Relaxed structures: BaMgNi5P2

A uniaxial stress strained BaMgNi5P2 along [110]. Positive strain is tensile. Indices refer to the conventional cell of the ordered crystal (P4/mmm). The atoms and the rest of the lattice relaxed, so that the only stress is the imposed one.

BaMgNi5P2 (P4/mmm), relaxed in r2SCAN (VASP):
{"group": "P4/mmm", "cell": {"a": 3.96, "c": 8.886}, "sites": [["Ba", "1a", 0, 0, 0], ["Mg", "1b", 0, 0, 0.5], ["Ni", "1d", 0.5, 0.5, 0.5], ["Ni", "4i", 0, 0.5, 0.3193], ["P", "2h", 0.5, 0.5, 0.2216]]}

BaMgNi5P2 (P4/mmm), relaxed in PBEsol (VASP):
{"group": "P4/mmm", "cell": {"a": 3.942, "c": 8.769}, "sites": [["Ba", "1a", 0, 0, 0], ["Mg", "1b", 0, 0, 0.5], ["Ni", "1d", 0.5, 0.5, 0.5], ["Ni", "4i", 0, 0.5, 0.3163], ["P", "2h", 0.5, 0.5, 0.2163]]}

BaMgNi5P2 (P4/mmm), -0.5% uniaxial strain along [110], relaxed in r2SCAN (VASP):
{"group": "Cmmm", "cell": {"a": 5.572, "b": 5.624, "c": 8.89}, "sites": [["Ba", "2a", 0, 0, 0], ["Mg", "2d", 0, 0, 0.5], ["Ni", "2c", 0, 0.5, 0.5], ["Ni", "8m", 0.25, 0.25, 0.3193], ["P", "4l", 0, 0.5, 0.2216]]}

BaMgNi5P2 (P4/mmm), -0.5% uniaxial strain along [110], relaxed in PBEsol (VASP):
{"group": "Cmmm", "cell": {"a": 5.546, "b": 5.596, "c": 8.775}, "sites": [["Ba", "2a", 0, 0, 0], ["Mg", "2d", 0, 0, 0.5], ["Ni", "2c", 0, 0.5, 0.5], ["Ni", "8m", 0.25, 0.25, 0.3163], ["P", "4l", 0, 0.5, 0.2162]]}

BaMgNi5P2 (P4/mmm), +0.5% uniaxial strain along [110], relaxed in r2SCAN (VASP):
{"group": "Cmmm", "cell": {"a": 5.575, "b": 5.628, "c": 8.885}, "sites": [["Ba", "2a", 0, 0, 0], ["Mg", "2d", 0, 0, 0.5], ["Ni", "2c", 0, 0.5, 0.5], ["Ni", "8m", 0.25, 0.25, 0.3193], ["P", "4l", 0, 0.5, 0.2217]]}

BaMgNi5P2 (P4/mmm), +0.5% uniaxial strain along [110], relaxed in PBEsol (VASP):
{"group": "Cmmm", "cell": {"a": 5.553, "b": 5.602, "c": 8.761}, "sites": [["Ba", "2a", 0, 0, 0], ["Mg", "2d", 0, 0, 0.5], ["Ni", "2c", 0, 0.5, 0.5], ["Ni", "8m", 0.25, 0.25, 0.3163], ["P", "4l", 0, 0.5, 0.2165]]}

BaMgNi5P2 (P4/mmm), +1% uniaxial strain along [110], relaxed in r2SCAN (VASP):
{"group": "Cmmm", "cell": {"a": 5.552, "b": 5.656, "c": 8.88}, "sites": [["Ba", "2a", 0, 0, 0], ["Mg", "2d", 0, 0, 0.5], ["Ni", "2c", 0, 0.5, 0.5], ["Ni", "8m", 0.25, 0.25, 0.3193], ["P", "4l", 0, 0.5, 0.2219]]}

BaMgNi5P2 (P4/mmm), +1% uniaxial strain along [110], relaxed in PBEsol (VASP):
{"group": "Cmmm", "cell": {"a": 5.532, "b": 5.63, "c": 8.756}, "sites": [["Ba", "2a", 0, 0, 0], ["Mg", "2d", 0, 0, 0.5], ["Ni", "2c", 0, 0.5, 0.5], ["Ni", "8m", 0.25, 0.25, 0.3163], ["P", "4l", 0, 0.5, 0.2167]]}

BaMgNi5P2 (P4/mmm), +1% uniaxial strain along [110], other dimensions held, relaxed in r2SCAN (VASP):
{"group": "Cmmm", "cell": {"a": 5.6, "b": 5.656, "c": 8.885}, "sites": [["Ba", "2a", 0, 0, 0], ["Mg", "2d", 0, 0, 0.5], ["Ni", "2c", 0, 0.5, 0.5], ["Ni", "8m", 0.25, 0.25, 0.3196], ["P", "4l", 0, 0.5, 0.2234]]}

BaMgNi5P2 (P4/mmm), +1% uniaxial strain along [110], other dimensions held, relaxed in PBEsol (VASP):
{"group": "Cmmm", "cell": {"a": 5.574, "b": 5.63, "c": 8.768}, "sites": [["Ba", "2a", 0, 0, 0], ["Mg", "2d", 0, 0, 0.5], ["Ni", "2c", 0, 0.5, 0.5], ["Ni", "8m", 0.25, 0.25, 0.3166], ["P", "4l", 0, 0.5, 0.2183]]}
